Relaxed point defects in SeBa2AgAs (P63/mmc)

Each is one defect in a periodic cell, named by the atoms that it adds and removes. Nearby atoms may have rearranged, and its site needn't be the most stable one. Unless it was free, the lattice is the bulk crystal's, which may come from another functional.

One Se vacancy (Ag14As14Ba28Se13, net moment 0.8 μB), relaxed in r2SCAN+rVV10:
69
Lattice="-9.249 -8.0098 0 11.5612 -4.0049 0 0 0 16.5922" pbc="T T T"
Se -4.654 -8.008 -0.002
Se 0.014 -8.036 -0.002
Se 4.608 -8.035 0.002
Se -2.296 -3.98 -0.002
Se 2.299 -3.979 0.002
Se 6.966 -4.006 0.002
Ba -2.313 -9.341 1.918
Ba -4.621 -5.341 1.918
Ba -0.003 -5.342 1.918
Ba 4.624 -5.34 1.914
Ba 2.312 -9.288 1.969
Ba 9.2 -5.369 1.969
Ba 2.362 -1.363 1.969
As 0.002 -10.681 4.114
As -6.939 -6.676 4.114
As -2.312 -6.675 4.149
As 2.314 -6.68 4.135
As 6.94 -6.671 4.135
As 0 -2.668 4.114
As 4.619 -2.669 4.135
Ag 0 0 4.108
Ag -4.619 -8.003 4.157
Ag -0.009 -8.008 4.157
Ag 4.637 -8.007 4.154
Ag -2.309 -4.013 4.157
Ag 2.309 -4.017 4.154
Ag 6.928 -3.996 4.154
Ba -2.313 -9.344 6.385
Ba 2.313 -9.349 6.382
Ba -4.623 -5.34 6.385
Ba 0 -5.341 6.385
Ba 4.624 -5.34 6.386
Ba 9.252 -5.337 6.382
Ba 2.308 -1.334 6.382
Se -4.628 -8.01 8.296
Se 0.002 -8.012 8.296
Se 4.623 -8.013 8.296
Se -2.311 -4.002 8.296
Se 2.311 -4.002 8.296
Se 6.94 -4.005 8.296
Se 0 0 8.296
Ba 0.004 -10.681 10.21
Ba -6.94 -6.678 10.21
Ba -2.312 -6.675 10.206
Ba 2.313 -6.674 10.208
Ba 6.936 -6.675 10.208
Ba -0.001 -2.666 10.21
Ba 4.625 -2.671 10.208
Ag -4.616 -8.019 12.438
Ag 0.004 -7.998 12.438
Ag 4.621 -8.001 12.435
As 4.624 -5.34 12.443
Ag -2.325 -4.008 12.438
Ag 2.321 -4.007 12.435
Ag 6.931 -4.012 12.435
As -2.307 -9.346 12.457
As 2.312 -9.347 12.478
As -4.628 -5.344 12.457
As -0.002 -5.335 12.457
As 9.251 -5.339 12.478
As 2.311 -1.333 12.478
Ag 0 0 12.484
Ba -0.049 -10.652 14.624
Ba -6.888 -6.646 14.624
Ba 0 -2.727 14.624
Ba -2.312 -6.675 14.678
Ba 2.315 -6.672 14.674
Ba 6.933 -6.674 14.674
Ba 4.625 -2.674 14.674
